Relaxed structures from a DFT study of these cases:
- Si vacancy in Ni3Si (Pm-3m)
- interstitial Ni in Ni3Si (Pm-3m)
- Ni on Si's site in Ni3Si (Pm-3m)
- interstitial Si in Ni3Si (Pm-3m)
- Ni vacancy in Ni3Si (Pm-3m)
- Si on Ni's site in Ni3Si (Pm-3m)

They can include metastable forms and reference structures, such as a clean host or a free molecule. Learned potentials proposed many of the starting structures, and made any amorphous part.

A periodic cell (Ni162Si53, net moment 6.6 μB), relaxed in r2SCAN:
215
Lattice="10.394 0 10.394 0 10.394 10.394 -10.394 0 10.394" pbc="T T T"
Ni -1.726 0 1.726
Ni 1.726 0 1.726
Ni 0 1.726 1.726
Si 0 0 3.415
Si -3.45 0 3.45
Si 3.45 0 3.45
Si 0 3.45 3.45
Ni -5.197 0 5.197
Ni -1.73 0 5.19
Ni 1.73 0 5.19
Ni 5.197 0 5.197
Ni -3.465 1.73 5.197
Ni 0 1.73 5.19
Ni 3.465 1.73 5.197
Ni -1.73 3.465 5.197
Ni 1.73 3.465 5.197
Ni 0 5.197 5.197
Si -6.944 0 6.944
Si -3.466 0 6.928
Si 0 0 6.925
Si 3.466 0 6.928
Si 6.944 0 6.944
Ni -5.197 1.73 6.929
Ni -1.731 1.731 6.928
Ni 1.731 1.731 6.928
Ni 5.197 1.73 6.929
Si -3.465 3.465 6.929
Si 0 3.466 6.928
Si 3.465 3.465 6.929
Ni -1.73 5.197 6.929
Ni 1.73 5.197 6.929
Si 0 6.944 6.944
Ni -8.668 0 8.668
Ni -5.204 0 8.664
Ni -1.733 0 8.662
Ni 1.733 0 8.662
Ni 5.204 0 8.664
Ni 8.668 0 8.668
Ni -3.466 1.731 8.663
Ni 0 1.733 8.662
Ni 3.466 1.731 8.663
Ni -5.197 3.465 8.664
Ni -1.731 3.466 8.663
Ni 1.731 3.466 8.663
Ni 5.197 3.465 8.664
Ni -3.465 5.197 8.664
Ni 0 5.204 8.664
Ni 3.465 5.197 8.664
Ni 0 8.668 8.668
Si -6.979 0 10.394
Si -3.469 0 10.394
Si 0 0 10.394
Si 3.469 0 10.394
Si 6.979 0 10.394
Ni -8.668 1.726 10.394
Ni -5.204 1.73 10.394
Ni -1.733 1.733 10.394
Ni 1.733 1.733 10.394
Ni 5.204 1.73 10.394
Ni 8.668 1.726 10.394
Si -6.944 3.45 10.394
Si -3.466 3.466 10.394
Si 0 3.469 10.394
Si 3.466 3.466 10.394
Si 6.944 3.45 10.394
Ni -5.197 5.197 10.394
Ni -1.73 5.204 10.394
Ni 1.73 5.204 10.394
Ni 5.197 5.197 10.394
Si -3.45 6.944 10.394
Si 3.45 6.944 10.394
Si 0 6.979 10.394
Ni -1.726 8.668 10.394
Ni 1.726 8.668 10.394
Ni -5.204 0 12.124
Ni -1.733 0 12.127
Ni 1.733 0 12.127
Ni 5.204 0 12.124
Ni -6.929 1.735 12.129
Ni -3.466 1.731 12.125
Ni 0 1.733 12.127
Ni 3.466 1.731 12.125
Ni 6.929 1.735 12.129
Ni -8.659 3.465 12.129
Ni -5.197 3.465 12.124
Ni -1.731 3.466 12.125
Ni 1.731 3.466 12.125
Ni 5.197 3.465 12.124
Ni 8.659 3.465 12.129
Ni -6.929 5.197 12.124
Ni -3.465 5.197 12.124
Ni 0 5.204 12.124
Ni 3.465 5.197 12.124
Ni 6.929 5.197 12.124
Ni -5.197 6.929 12.124
Ni -1.735 6.929 12.129
Ni 1.735 6.929 12.129
Ni 5.197 6.929 12.124
Ni -3.465 8.659 12.129
Ni 0 8.668 12.12
Ni 3.465 8.659 12.129
Si 0 6.944 13.844
Si -3.466 0 13.86
Si 0 0 13.863
Si 3.466 0 13.86
Ni -8.659 1.735 13.859
Ni -5.197 1.73 13.859
Ni -1.731 1.731 13.86
Ni 1.731 1.731 13.86
Ni 5.197 1.73 13.859
Ni 8.659 1.735 13.859
Si -6.93 3.464 13.859
Si -3.465 3.465 13.859
Si 0 3.466 13.86
Si 3.465 3.465 13.859
Si 6.93 3.464 13.859
Ni -8.664 5.197 13.859
Ni -5.197 5.197 13.858
Ni -1.73 5.197 13.859
Ni 1.73 5.197 13.859
Ni 5.197 5.197 13.858
Ni 8.664 5.197 13.859
Si -6.929 6.929 13.859
Si -3.464 6.93 13.859
Si 3.464 6.93 13.859
Si 6.929 6.929 13.859
Ni -5.197 8.664 13.859
Ni -1.735 8.659 13.859
Ni 1.735 8.659 13.859
Ni 5.197 8.664 13.859
Ni -1.73 0 15.598
Ni 1.73 0 15.598
Ni -3.465 1.73 15.591
Ni 0 1.73 15.598
Ni 3.465 1.73 15.591
Ni -5.197 3.464 15.591
Ni -1.73 3.465 15.591
Ni 1.73 3.465 15.591
Ni 5.197 3.464 15.591
Ni -6.93 5.197 15.591
Ni -3.464 5.197 15.591
Ni 0 5.197 15.591
Ni 3.464 5.197 15.591
Ni 6.93 5.197 15.591
Ni -8.664 6.929 15.591
Ni -5.197 6.93 15.591
Ni -1.73 6.929 15.591
Ni 1.73 6.929 15.591
Ni 5.197 6.93 15.591
Ni 8.664 6.929 15.591
Ni -6.929 8.664 15.591
Ni -3.465 8.664 15.591
Ni 0 8.664 15.584
Ni 3.465 8.664 15.591
Ni 6.929 8.664 15.591
Ni -1.735 1.735 17.323
Ni 1.735 1.735 17.323
Si -3.464 3.464 17.324
Si 0 3.45 17.338
Si 3.464 3.464 17.324
Ni -5.197 5.197 17.324
Ni -1.73 5.197 17.323
Ni 1.73 5.197 17.323
Ni 5.197 5.197 17.324
Si -6.93 6.93 17.324
Si -3.465 6.929 17.323
Si 0 6.928 17.322
Si 3.465 6.929 17.323
Si 6.93 6.93 17.324
Ni -8.659 8.659 17.323
Ni -5.197 8.664 17.323
Ni -1.731 8.663 17.322
Ni 1.731 8.663 17.322
Ni 5.197 8.664 17.323
Ni 8.659 8.659 17.323
Si 0 0 17.373
Ni -3.465 1.735 19.053
Ni 0 1.726 19.062
Ni 3.465 1.735 19.053
Ni -1.735 3.465 19.053
Ni 1.735 3.465 19.053
Ni -3.465 5.197 19.058
Ni 0 5.19 19.058
Ni 3.465 5.197 19.058
Ni -8.659 6.929 19.053
Ni -5.197 6.929 19.058
Ni -1.731 6.928 19.057
Ni 1.731 6.928 19.057
Ni 5.197 6.929 19.058
Ni 8.659 6.929 19.053
Ni -6.929 8.659 19.053
Ni -3.466 8.663 19.057
Ni 0 8.662 19.056
Ni 3.466 8.663 19.057
Ni 6.929 8.659 19.053
Si 0 3.415 20.788
Ni -1.73 5.19 20.788
Ni 1.73 5.19 20.788
Si -3.466 6.928 20.788
Si 0 6.925 20.788
Si 3.466 6.928 20.788
Ni -5.204 8.664 20.788
Ni -1.733 8.662 20.788
Ni 1.733 8.662 20.788
Ni 5.204 8.664 20.788
Ni 0 5.19 22.518
Ni -1.731 6.928 22.519
Ni 1.731 6.928 22.519
Ni -3.466 8.663 22.519
Ni 0 8.662 22.521
Ni 3.466 8.663 22.519
Si 0 6.928 24.254
Ni -1.731 8.663 24.254
Ni 1.731 8.663 24.254
Ni 0 8.664 25.992

A periodic cell (Ni161Si54), relaxed in r2SCAN:
215
Lattice="10.394 0 10.394 0 10.394 10.394 -10.394 0 10.394" pbc="T T T"
Si 0 0.004 0.004
Ni -1.675 0.019 1.732
Ni 1.675 0.019 1.732
Ni -1.675 1.732 3.446
Ni 1.675 1.732 3.446
Si -3.449 0.008 3.457
Si 0 0.004 3.461
Si 3.449 0.008 3.457
Si 0 3.461 3.461
Ni -5.192 0.002 5.195
Ni -1.732 0.002 5.193
Ni 1.732 0.002 5.193
Ni 5.192 0.002 5.195
Ni -3.458 1.732 5.194
Ni 0 1.732 5.201
Ni 3.458 1.732 5.194
Ni -1.732 3.462 5.193
Ni 1.732 3.462 5.193
Ni 0 5.194 5.194
Si -6.929 0.001 6.929
Si -3.465 0.001 6.93
Si 0 0.002 6.929
Si 3.465 0.001 6.93
Si 6.929 0.001 6.929
Ni -5.197 1.732 6.929
Ni -1.735 1.732 6.931
Ni 1.735 1.732 6.931
Ni 5.197 1.732 6.929
Si -3.465 3.463 6.93
Si 0 3.463 6.929
Si 3.465 3.463 6.93
Ni -1.732 5.196 6.929
Ni 1.732 5.196 6.929
Si 0 6.929 6.929
Ni -8.662 0.002 8.666
Ni -5.203 0.002 8.664
Ni -1.734 0.001 8.663
Ni 1.734 0.001 8.663
Ni 5.203 0.002 8.664
Ni 8.662 0.002 8.666
Ni -3.469 1.732 8.665
Ni 0 1.732 8.663
Ni 3.469 1.732 8.665
Ni -5.203 3.463 8.664
Ni -1.734 3.464 8.663
Ni 1.734 3.464 8.663
Ni 5.203 3.463 8.664
Ni -3.467 5.195 8.663
Ni 0 5.196 8.663
Ni 3.467 5.195 8.663
Ni -1.732 6.929 8.663
Ni 1.732 6.929 8.663
Ni 0 8.664 8.664
Si -6.945 0.008 10.402
Si -3.47 0.001 10.395
Si 0 0 10.394
Si 3.47 0.001 10.395
Si 6.945 0.008 10.402
Ni -5.209 1.732 10.398
Ni -1.734 1.732 10.395
Ni 1.734 1.732 10.395
Ni 5.209 1.732 10.398
Si -6.945 3.457 10.402
Si -3.47 3.463 10.395
Si 0 3.464 10.394
Si 3.47 3.463 10.395
Si 6.945 3.457 10.402
Ni -5.203 5.195 10.396
Ni -1.734 5.196 10.395
Ni 1.734 5.196 10.395
Ni 5.203 5.195 10.396
Si -3.465 6.929 10.395
Si 0 6.93 10.396
Si 3.465 6.929 10.395
Ni -1.732 8.666 10.396
Ni 1.732 8.666 10.396
Ni -5.209 0.004 12.126
Ni -1.734 0.001 12.126
Ni 1.734 0.001 12.126
Ni 5.209 0.004 12.126
Ni -6.968 1.732 12.126
Ni -3.47 1.732 12.126
Ni 0 1.732 12.126
Ni 3.47 1.732 12.126
Ni 6.968 1.732 12.126
Ni -5.209 3.461 12.126
Ni -1.734 3.464 12.126
Ni 1.734 3.464 12.126
Ni 5.209 3.461 12.126
Ni -3.469 5.193 12.126
Ni 0 5.196 12.126
Ni 3.469 5.193 12.126
Ni -5.197 6.929 12.126
Ni -1.735 6.928 12.126
Ni 1.735 6.928 12.126
Ni 5.197 6.929 12.126
Ni -3.458 8.665 12.126
Ni 0 8.658 12.126
Ni 3.458 8.665 12.126
Si -3.47 0.001 13.858
Si 0 0 13.858
Si 3.47 0.001 13.858
Ni -5.209 1.732 13.855
Ni -1.734 1.732 13.858
Ni 1.734 1.732 13.858
Ni 5.209 1.732 13.855
Si -6.945 3.457 13.851
Si -3.47 3.463 13.858
Si 0 3.464 13.858
Si 3.47 3.463 13.858
Si 6.945 3.457 13.851
Ni -8.662 5.193 13.856
Ni -5.203 5.195 13.857
Ni -1.734 5.196 13.858
Ni 1.734 5.196 13.858
Ni 5.203 5.195 13.857
Ni 8.662 5.193 13.856
Si -6.929 6.93 13.858
Si -3.465 6.929 13.858
Si 0 6.93 13.857
Si 3.465 6.929 13.858
Si 6.929 6.93 13.858
Ni -5.192 8.664 13.857
Ni -1.732 8.666 13.856
Ni 1.732 8.666 13.856
Ni 5.192 8.664 13.857
Ni -1.734 0.001 15.59
Ni 1.734 0.001 15.59
Ni -3.469 1.732 15.587
Ni 0 1.732 15.59
Ni 3.469 1.732 15.587
Ni -5.203 3.463 15.589
Ni -1.734 3.464 15.59
Ni 1.734 3.464 15.59
Ni 5.203 3.463 15.589
Ni -6.931 5.196 15.59
Ni -3.467 5.195 15.59
Ni 0 5.196 15.59
Ni 3.467 5.195 15.59
Ni 6.931 5.196 15.59
Ni -5.197 6.929 15.59
Ni -1.732 6.929 15.59
Ni 1.732 6.929 15.59
Ni 5.197 6.929 15.59
Ni -6.927 8.663 15.59
Ni -3.463 8.662 15.59
Ni 0 8.664 15.588
Ni 3.463 8.662 15.59
Ni 6.927 8.663 15.59
Si 0 0.002 17.324
Ni -1.735 1.732 17.322
Ni 1.735 1.732 17.322
Si -3.465 3.463 17.323
Si 0 3.463 17.324
Si 3.465 3.463 17.323
Ni -5.197 5.196 17.323
Ni -1.732 5.196 17.323
Ni 1.732 5.196 17.323
Ni 5.197 5.196 17.323
Si -6.93 6.929 17.323
Si -3.464 6.929 17.323
Si 0 6.929 17.323
Si 3.464 6.929 17.323
Si 6.93 6.929 17.323
Ni -5.197 8.663 17.323
Ni -1.732 8.663 17.324
Ni 1.732 8.663 17.324
Ni 5.197 8.663 17.323
Ni -3.458 1.732 19.059
Ni 0 1.732 19.052
Ni 3.458 1.732 19.059
Ni -1.732 3.462 19.06
Ni 1.732 3.462 19.06
Ni -3.463 5.196 19.057
Ni 0 5.194 19.059
Ni 3.463 5.196 19.057
Ni -5.197 6.929 19.057
Ni -1.732 6.929 19.057
Ni 1.732 6.929 19.057
Ni 5.197 6.929 19.057
Ni -6.931 8.662 19.057
Ni -3.467 8.663 19.057
Ni 0 8.663 19.057
Ni 3.467 8.663 19.057
Ni 6.931 8.662 19.057
Ni -1.675 1.732 20.807
Ni 1.675 1.732 20.807
Si 0 3.461 20.792
Ni -1.732 5.193 20.79
Ni 1.732 5.193 20.79
Si -3.465 6.93 20.789
Si 0 6.929 20.79
Si 3.465 6.93 20.789
Ni -5.203 8.664 20.79
Ni -1.734 8.663 20.789
Ni 1.734 8.663 20.789
Ni 5.203 8.664 20.79
Ni -1.675 3.446 22.52
Ni 1.675 3.446 22.52
Ni -3.458 5.194 22.52
Ni 0 5.201 22.52
Ni 3.458 5.194 22.52
Ni -1.735 6.931 22.52
Ni 1.735 6.931 22.52
Ni -3.469 8.665 22.52
Ni 0 8.663 22.52
Ni 3.469 8.665 22.52
Si 0 6.929 24.251
Ni -1.734 8.663 24.252
Ni 1.734 8.663 24.252
Ni -1.732 6.929 25.984
Ni 1.732 6.929 25.984
Ni 0 8.663 25.984
Ni -1.732 8.663 27.717
Ni 1.732 8.663 27.717

A periodic cell (Ni161Si55), relaxed in r2SCAN:
216
Lattice="10.394 0 10.394 0 10.394 10.394 -10.394 0 10.394" pbc="T T T"
Ni -1.622 0.007 1.732
Ni 1.622 0.007 1.732
Si 0 1.732 1.732
Si -3.451 0.001 3.463
Si 3.451 0.001 3.463
Ni -1.622 1.732 3.458
Ni 1.622 1.732 3.458
Si 0 3.575 3.575
Ni -5.185 0.003 5.194
Ni -1.735 0 5.202
Ni 1.735 0 5.202
Ni 5.185 0.003 5.194
Ni -1.735 3.465 5.202
Ni 1.735 3.465 5.202
Ni 0 5.224 5.224
Ni 0 1.732 5.257
Si -3.472 0.002 6.938
Si 3.472 0.002 6.938
Ni -5.197 1.732 6.929
Ni -1.754 1.732 6.941
Ni 1.754 1.732 6.941
Ni 5.197 1.732 6.929
Si -3.472 3.463 6.938
Si 0 3.466 6.949
Si 3.472 3.463 6.938
Ni -1.739 5.196 6.935
Ni 1.739 5.196 6.935
Si 0 6.929 6.929
Ni 0 8.634 8.634
Ni -8.659 0 8.656
Ni -5.209 0.003 8.664
Ni -1.736 0.002 8.667
Ni 1.736 0.002 8.667
Ni 5.209 0.003 8.664
Ni 8.659 0 8.656
Ni -6.944 1.732 8.684
Ni -3.476 1.732 8.675
Ni 0 1.732 8.661
Ni 3.476 1.732 8.675
Ni 6.944 1.732 8.684
Ni -1.736 3.463 8.667
Ni 1.736 3.463 8.667
Ni -3.472 5.192 8.667
Ni 0 5.195 8.664
Ni 3.472 5.192 8.667
Ni -1.739 6.924 8.663
Ni 1.739 6.924 8.663
Si 0 10.283 10.283
Si -6.943 0.001 10.395
Si -3.473 0.004 10.398
Si 0 0.003 10.397
Si 3.473 0.004 10.398
Si 6.943 0.001 10.395
Ni -5.218 1.732 10.403
Ni -1.734 1.732 10.396
Ni 1.734 1.732 10.396
Ni 5.218 1.732 10.403
Si -3.473 3.461 10.398
Si 0 3.462 10.397
Si 3.473 3.461 10.398
Ni -1.736 5.192 10.396
Ni 1.736 5.192 10.396
Si -3.472 6.92 10.396
Si 0 6.909 10.392
Si 3.472 6.92 10.396
Ni -1.735 8.656 10.394
Ni 1.735 8.656 10.394
Ni -5.218 0.009 12.126
Ni -1.734 0.002 12.126
Ni 1.734 0.002 12.126
Ni 5.218 0.009 12.126
Ni -6.987 1.732 12.126
Ni -3.472 1.732 12.126
Ni 0 1.732 12.126
Ni 3.472 1.732 12.126
Ni 6.987 1.732 12.126
Ni -5.218 3.456 12.126
Ni -1.734 3.463 12.126
Ni 1.734 3.463 12.126
Ni 5.218 3.456 12.126
Ni -6.944 5.175 12.126
Ni -3.476 5.184 12.126
Ni 0 5.198 12.126
Ni 3.476 5.184 12.126
Ni 6.944 5.175 12.126
Ni -5.197 6.929 12.126
Ni -1.754 6.918 12.126
Ni 1.754 6.918 12.126
Ni 5.197 6.929 12.126
Ni 0 8.602 12.126
Ni -5.218 1.732 13.85
Ni 5.218 1.732 13.85
Si -3.473 0.004 13.855
Si 0 0.003 13.856
Si 3.473 0.004 13.855
Ni -1.734 1.732 13.857
Ni 1.734 1.732 13.857
Si -6.943 3.463 13.857
Si -3.473 3.461 13.855
Si 0 3.462 13.856
Si 3.473 3.461 13.855
Si 6.943 3.463 13.857
Ni -8.659 5.202 13.859
Ni -5.209 5.194 13.856
Ni -1.736 5.192 13.857
Ni 1.736 5.192 13.857
Ni 5.209 5.194 13.856
Ni 8.659 5.202 13.859
Si -3.472 6.92 13.857
Si 0 6.909 13.86
Si 3.472 6.92 13.857
Ni -5.185 8.664 13.856
Ni -1.735 8.656 13.859
Ni 1.735 8.656 13.859
Ni 5.185 8.664 13.856
Si 0 10.283 13.969
Ni -1.736 0.002 15.586
Ni 1.736 0.002 15.586
Ni -6.944 1.732 15.569
Ni -3.476 1.732 15.578
Ni 0 1.732 15.592
Ni 3.476 1.732 15.578
Ni 6.944 1.732 15.569
Ni -5.209 3.462 15.588
Ni -1.736 3.463 15.586
Ni 1.736 3.463 15.586
Ni 5.209 3.462 15.588
Ni -6.931 5.199 15.593
Ni -3.472 5.192 15.586
Ni 0 5.195 15.589
Ni 3.472 5.192 15.586
Ni 6.931 5.199 15.593
Ni -8.655 6.935 15.59
Ni -5.197 6.929 15.59
Ni -1.739 6.924 15.59
Ni 1.739 6.924 15.59
Ni 5.197 6.929 15.59
Ni 8.655 6.935 15.59
Ni 0 8.634 15.618
Ni -3.463 8.66 15.593
Ni 3.463 8.66 15.593
Si -3.472 0.002 17.314
Si 3.472 0.002 17.314
Ni -1.754 1.732 17.312
Ni 1.754 1.732 17.312
Si -3.472 3.463 17.314
Si 0 3.466 17.304
Si 3.472 3.463 17.314
Ni -5.197 5.196 17.323
Ni -1.739 5.196 17.318
Ni 1.739 5.196 17.318
Ni 5.197 5.196 17.323
Si -6.926 6.929 17.323
Si -3.468 6.929 17.323
Si 0 6.929 17.323
Si 3.468 6.929 17.323
Si 6.926 6.929 17.323
Ni -8.655 8.663 17.318
Ni -5.197 8.663 17.323
Ni -1.739 8.663 17.329
Ni 1.739 8.663 17.329
Ni 5.197 8.663 17.323
Ni 8.655 8.663 17.318
Si 0 10.392 17.343
Ni 0 1.732 18.996
Ni 0 5.224 19.028
Ni -5.185 3.462 19.058
Ni -1.735 3.465 19.05
Ni 1.735 3.465 19.05
Ni 5.185 3.462 19.058
Ni -3.463 5.199 19.054
Ni 3.463 5.199 19.054
Ni -5.197 6.929 19.057
Ni -1.739 6.935 19.057
Ni 1.739 6.935 19.057
Ni 5.197 6.929 19.057
Ni -6.931 8.66 19.054
Ni -3.472 8.667 19.061
Ni 0 8.664 19.058
Ni 3.472 8.667 19.061
Ni 6.931 8.66 19.054
Si 0 3.575 20.677
Ni -1.622 1.732 20.795
Ni 1.622 1.732 20.795
Si -3.451 3.463 20.79
Si 3.451 3.463 20.79
Ni -5.185 5.194 20.791
Ni -1.735 5.202 20.788
Ni 1.735 5.202 20.788
Ni 5.185 5.194 20.791
Si -3.472 6.938 20.79
Si 0 6.949 20.787
Si 3.472 6.938 20.79
Ni -5.209 8.664 20.791
Ni -1.736 8.667 20.79
Ni 1.736 8.667 20.79
Ni 5.209 8.664 20.791
Ni -1.622 3.458 22.52
Ni 1.622 3.458 22.52
Ni 0 5.257 22.52
Ni -1.754 6.941 22.52
Ni 1.754 6.941 22.52
Ni -6.944 8.684 22.52
Ni -3.476 8.675 22.52
Ni 0 8.661 22.52
Ni 3.476 8.675 22.52
Ni 6.944 8.684 22.52
Si -3.472 6.938 24.251
Si 0 6.949 24.254
Si 3.472 6.938 24.251
Ni -1.736 8.667 24.251
Ni 1.736 8.667 24.251
Ni -3.472 8.667 25.98
Ni 0 8.664 25.983
Ni 3.472 8.667 25.98
Si 0 10.392 27.698

A periodic cell (Ni163Si53, net moment 7.1 μB), relaxed in r2SCAN:
216
Lattice="10.394 0 10.394 0 10.394 10.394 -10.394 0 10.394" pbc="T T T"
Ni 0 0 0
Ni -1.744 0 1.744
Ni 1.744 0 1.744
Ni 0 1.744 1.744
Si 0 0 3.442
Si -3.462 0 3.462
Si 3.462 0 3.462
Si 0 3.462 3.462
Ni -5.197 0 5.197
Ni -1.731 0 5.195
Ni 1.731 0 5.195
Ni 5.197 0 5.197
Ni -3.465 1.732 5.198
Ni 0 1.731 5.195
Ni 3.465 1.732 5.198
Ni -1.732 3.465 5.198
Ni 1.732 3.465 5.198
Ni 0 5.197 5.197
Si -6.932 0 6.932
Si -3.465 0 6.929
Si 0 0 6.929
Si 3.465 0 6.929
Si 6.932 0 6.932
Ni -5.196 1.732 6.929
Ni -1.732 1.732 6.929
Ni 1.732 1.732 6.929
Ni 5.196 1.732 6.929
Si -3.465 3.465 6.929
Si 0 3.465 6.929
Si 3.465 3.465 6.929
Ni -1.732 5.196 6.929
Ni 1.732 5.196 6.929
Si 0 6.932 6.932
Ni -8.65 0 8.65
Ni -5.199 0 8.663
Ni -1.732 0 8.662
Ni 1.732 0 8.662
Ni 5.199 0 8.663
Ni 8.65 0 8.65
Ni -3.465 1.732 8.662
Ni 0 1.732 8.662
Ni 3.465 1.732 8.662
Ni -5.196 3.465 8.662
Ni -1.732 3.465 8.662
Ni 1.732 3.465 8.662
Ni 5.196 3.465 8.662
Ni -3.465 5.196 8.662
Ni 0 5.199 8.663
Ni 3.465 5.196 8.662
Ni 0 8.65 8.65
Si -6.952 0 10.394
Si -3.465 0 10.394
Si 0 0 10.394
Si 3.465 0 10.394
Si 6.952 0 10.394
Ni -8.65 1.744 10.394
Ni -5.199 1.731 10.394
Ni -1.732 1.732 10.394
Ni 1.732 1.732 10.394
Ni 5.199 1.731 10.394
Ni 8.65 1.744 10.394
Si -6.932 3.462 10.394
Si -3.465 3.465 10.394
Si 0 3.465 10.394
Si 3.465 3.465 10.394
Si 6.932 3.462 10.394
Ni -5.197 5.197 10.394
Ni -1.731 5.199 10.394
Ni 1.731 5.199 10.394
Ni 5.197 5.197 10.394
Si -3.462 6.932 10.394
Si 3.462 6.932 10.394
Si 0 6.952 10.394
Ni -1.744 8.65 10.394
Ni 1.744 8.65 10.394
Ni -5.199 0 12.125
Ni -1.732 0 12.126
Ni 1.732 0 12.126
Ni 5.199 0 12.125
Ni -6.925 1.737 12.131
Ni -3.465 1.732 12.126
Ni 0 1.732 12.126
Ni 3.465 1.732 12.126
Ni 6.925 1.737 12.131
Ni -8.657 3.47 12.131
Ni -5.196 3.465 12.126
Ni -1.732 3.465 12.126
Ni 1.732 3.465 12.126
Ni 5.196 3.465 12.126
Ni 8.657 3.47 12.131
Ni -6.929 5.198 12.126
Ni -3.465 5.196 12.126
Ni 0 5.199 12.125
Ni 3.465 5.196 12.126
Ni 6.929 5.198 12.126
Ni -5.198 6.929 12.126
Ni -1.737 6.925 12.131
Ni 1.737 6.925 12.131
Ni 5.198 6.929 12.126
Ni -3.47 8.657 12.131
Ni 0 8.65 12.138
Ni 3.47 8.657 12.131
Si -3.465 0 13.859
Si 0 0 13.859
Si 3.465 0 13.859
Ni -8.657 1.737 13.864
Ni -5.196 1.732 13.86
Ni -1.732 1.732 13.859
Ni 1.732 1.732 13.859
Ni 5.196 1.732 13.86
Ni 8.657 1.737 13.864
Si -6.929 3.466 13.86
Si -3.465 3.465 13.859
Si 0 3.465 13.859
Si 3.465 3.465 13.859
Si 6.929 3.466 13.86
Ni -8.662 5.198 13.86
Ni -5.197 5.197 13.859
Ni -1.732 5.196 13.86
Ni 1.732 5.196 13.86
Ni 5.197 5.197 13.859
Ni 8.662 5.198 13.86
Si -6.929 6.929 13.859
Si -3.466 6.929 13.86
Si 0 6.932 13.856
Si 3.466 6.929 13.86
Si 6.929 6.929 13.859
Ni -5.198 8.662 13.86
Ni -1.737 8.657 13.864
Ni 1.737 8.657 13.864
Ni 5.198 8.662 13.86
Ni -1.731 0 15.593
Ni 1.731 0 15.593
Ni -3.465 1.732 15.59
Ni 0 1.731 15.593
Ni 3.465 1.732 15.59
Ni -5.197 3.465 15.591
Ni -1.732 3.465 15.59
Ni 1.732 3.465 15.59
Ni 5.197 3.465 15.591
Ni -6.929 5.197 15.591
Ni -3.465 5.197 15.591
Ni 0 5.197 15.591
Ni 3.465 5.197 15.591
Ni 6.929 5.197 15.591
Ni -8.662 6.929 15.59
Ni -5.197 6.929 15.591
Ni -1.732 6.929 15.592
Ni 1.732 6.929 15.592
Ni 5.197 6.929 15.591
Ni 8.662 6.929 15.59
Ni -6.929 8.662 15.59
Ni -3.465 8.662 15.592
Ni 0 8.663 15.589
Ni 3.465 8.662 15.592
Ni 6.929 8.662 15.59
Si 0 0 17.346
Ni -1.737 1.737 17.319
Ni 1.737 1.737 17.319
Si -3.466 3.466 17.323
Si 0 3.462 17.326
Si 3.466 3.466 17.323
Ni -5.197 5.197 17.323
Ni -1.732 5.198 17.323
Ni 1.732 5.198 17.323
Ni 5.197 5.197 17.323
Si -6.929 6.929 17.323
Si -3.465 6.929 17.323
Si 0 6.929 17.323
Si 3.465 6.929 17.323
Si 6.929 6.929 17.323
Ni -8.657 8.657 17.319
Ni -5.196 8.662 17.323
Ni -1.732 8.662 17.323
Ni 1.732 8.662 17.323
Ni 5.196 8.662 17.323
Ni 8.657 8.657 17.319
Ni 0 1.744 19.044
Ni -3.47 1.737 19.051
Ni 3.47 1.737 19.051
Ni -1.737 3.47 19.051
Ni 1.737 3.47 19.051
Ni -3.465 5.198 19.056
Ni 0 5.195 19.057
Ni 3.465 5.198 19.056
Ni -8.657 6.925 19.051
Ni -5.196 6.929 19.056
Ni -1.732 6.929 19.056
Ni 1.732 6.929 19.056
Ni 5.196 6.929 19.056
Ni 8.657 6.925 19.051
Ni -6.925 8.657 19.051
Ni -3.465 8.662 19.056
Ni 0 8.662 19.056
Ni 3.465 8.662 19.056
Ni 6.925 8.657 19.051
Si 0 3.442 20.788
Ni -1.731 5.195 20.788
Ni 1.731 5.195 20.788
Si -3.465 6.929 20.788
Si 0 6.929 20.788
Si 3.465 6.929 20.788
Ni -5.199 8.663 20.788
Ni -1.732 8.662 20.788
Ni 1.732 8.662 20.788
Ni 5.199 8.663 20.788
Ni 0 5.195 22.519
Ni -1.732 6.929 22.52
Ni 1.732 6.929 22.52
Ni -3.465 8.662 22.52
Ni 0 8.662 22.52
Ni 3.465 8.662 22.52
Si 0 6.929 24.253
Ni -1.732 8.662 24.253
Ni 1.732 8.662 24.253
Ni 0 8.663 25.987
